Relaxed structures: Fm-3m NiSi2(110) on F-43m BN(100)

2 cells of NiSi2(110) on 6 of BN(100), with [1-10] along [001]; the film is strained by +0.8% and −5.0% in the plane and +1.8% along its normal. The learned potential PET-MAD placed the film on the substrate, for up to three pairs of terminations. DFT then relaxed up to 6 Å on each side of the interface, with the rest of the substrate held and the rest of the film rigid, and the same atoms of each slab alone.

The strained slab of Fm-3m NiSi2(110) alone (14 Ni and 28 Si atoms), relaxed in r2SCAN+rVV10:
42
Lattice="2.5531 2.5531 0 -7.6592 7.6592 0 0 0 25.6" pbc="T T F"
Si 0.733 3.264 6.965
Si -0.99 4.987 6.965
Si -3.097 7.094 6.965
Si -4.82 8.816 6.965
Ni 0.509 0.934 7.058
Ni -3.32 4.764 7.058
Si -0.412 1.855 8.892
Si -2.399 3.842 8.892
Si -4.242 5.685 8.892
Si -6.229 7.672 8.892
Ni -0.129 4.125 9.029
Ni -3.959 7.955 9.029
Ni 0.508 0.933 10.881
Si 0.796 3.198 10.881
Ni -3.321 4.763 10.881
Si -1.056 5.051 10.882
Si -3.033 7.028 10.882
Si -4.886 8.88 10.882
Si -0.415 1.855 12.802
Si -2.4 3.841 12.802
Ni -0.131 4.123 12.801
Si -4.244 5.685 12.802
Si -6.229 7.67 12.802
Ni -3.961 7.953 12.801
Ni 0.509 0.933 14.706
Si 0.805 3.191 14.706
Ni -3.321 4.762 14.706
Si -1.062 5.058 14.707
Si -3.025 7.02 14.706
Si -4.891 8.887 14.707
Ni -0.128 4.126 16.532
Ni -3.957 7.955 16.532
Si -0.415 1.862 16.686
Si -2.392 3.839 16.683
Si -4.245 5.691 16.686
Si -6.222 7.668 16.683
Ni 0.514 0.936 18.509
Ni -3.315 4.766 18.509
Si 0.74 3.263 18.611
Si -0.989 4.993 18.61
Si -3.09 7.093 18.611
Si -4.819 8.822 18.61

The interface (48 B, 48 N, 14 Ni and 28 Si atoms), relaxed in r2SCAN+rVV10:
138
Lattice="2.5531 2.5531 0 -7.6592 7.6592 0 0 0 40.32" pbc="T T F"
N -0.002 3.834 6.576
N -2.555 6.387 6.576
N -5.109 8.94 6.576
B -0.996 3.83 7.529
B 0.99 3.831 7.529
B -3.549 6.383 7.529
B -1.563 6.384 7.529
B -6.102 8.936 7.529
B -4.116 8.937 7.529
N -1.277 2.553 8.354
N 1.275 2.553 8.354
N -3.83 5.106 8.354
N -1.278 5.106 8.354
N -6.383 7.659 8.354
N -3.831 7.659 8.354
B 0 0.021 9.278
B 0 2.533 9.279
B -2.553 2.574 9.278
B -5.106 5.127 9.278
B -2.553 5.086 9.279
B -5.106 7.639 9.279
N -0.001 1.276 10.169
N -2.554 3.829 10.169
N -0.001 3.83 10.159
N -5.107 6.383 10.169
N -2.554 6.383 10.159
N -5.107 8.936 10.159
B -1.276 1.276 11.069
B 1.276 1.276 11.069
B -3.83 3.83 11.069
B -1.276 3.83 11.069
B -6.383 6.383 11.069
B -3.83 6.383 11.069
N -1.276 2.553 11.971
N 1.277 2.553 11.971
N -3.83 5.106 11.971
N -1.276 5.106 11.971
N -6.383 7.659 11.971
N -3.83 7.659 11.971
B 0 0 12.874
B -2.553 2.553 12.874
B 0 2.553 12.874
B -5.106 5.106 12.874
B -2.553 5.106 12.874
B -5.106 7.659 12.874
N 0 1.276 13.776
N -2.553 3.83 13.776
N 0 3.83 13.776
N -5.106 6.383 13.776
N -2.553 6.383 13.776
N -5.106 8.936 13.776
B -1.276 1.276 14.679
B 1.276 1.276 14.679
B -3.83 3.83 14.679
B -1.276 3.83 14.679
B -6.383 6.383 14.679
B -3.83 6.383 14.679
N -1.276 2.553 15.582
N 1.277 2.553 15.582
N -3.83 5.106 15.582
N -1.276 5.106 15.582
N -6.383 7.659 15.582
N -3.83 7.659 15.582
B 0 0 16.484
B -2.553 2.553 16.484
B 0 2.553 16.484
B -5.106 5.106 16.484
B -2.553 5.106 16.484
B -5.106 7.659 16.484
N 0.021 1.273 17.362
N -2.566 3.838 17.376
N 0.004 3.837 17.353
N -5.115 6.376 17.416
N -2.567 6.382 17.412
N -5.101 8.928 17.401
B -1.25 1.286 18.217
B -1.284 3.841 18.24
B -3.846 6.362 18.338
B -1.282 6.376 18.314
B -6.375 8.937 18.29
B -3.843 8.933 18.327
N -1.249 2.56 19.078
N 1.288 2.596 19.13
N -1.26 5.08 19.175
N -6.409 7.668 19.239
N -3.839 5.079 19.268
N -3.865 7.638 19.271
B 0.013 2.621 19.949
B -2.486 2.509 19.979
B -0.058 0.131 20.118
B -2.587 7.662 20.126
B -2.485 4.986 20.162
B -5.165 7.625 20.169
N -2.365 3.661 20.838
N -0.017 1.487 20.878
N -5.214 6.353 21.006
Si 1.067 3.824 21.826
Ni -5.962 9.178 21.826
Si -6.439 7.035 22.212
Ni -2.352 5.982 22.319
Si -4.447 5.533 22.391
Si -2.726 3.707 22.457
Ni -1.623 2.367 23.912
Si 0.637 2.615 23.936
Si -5.292 8.538 24.037
Si -1.352 4.744 24.076
Ni -5.584 6.326 24.214
Si -3.305 6.664 24.242
Si -0.769 1.527 25.955
Ni 1.491 1.825 26.024
Si -2.547 3.309 25.985
Ni -2.293 5.587 26.024
Si -4.589 5.344 26.052
Si -6.469 7.232 26.094
Ni -1.667 2.426 27.958
Si 0.602 2.711 27.959
Si -1.383 4.696 27.958
Ni -5.497 6.255 27.958
Si -3.228 6.54 27.959
Si -5.213 8.526 27.958
Si -0.731 1.493 29.863
Ni 1.526 1.788 29.863
Si -2.598 3.36 29.864
Si -4.561 5.323 29.863
Ni -2.304 5.618 29.863
Si -6.428 7.19 29.864
Ni -1.664 2.428 31.688
Ni -5.494 6.258 31.688
Si 0.602 2.717 31.842
Si -1.375 4.694 31.84
Si -3.228 6.547 31.842
Si -5.205 8.524 31.84
Ni 1.531 1.792 33.665
Ni -2.299 5.621 33.665
Si -0.797 1.566 33.768
Si -2.526 3.295 33.766
Si -4.626 5.395 33.768
Si -6.355 7.125 33.766
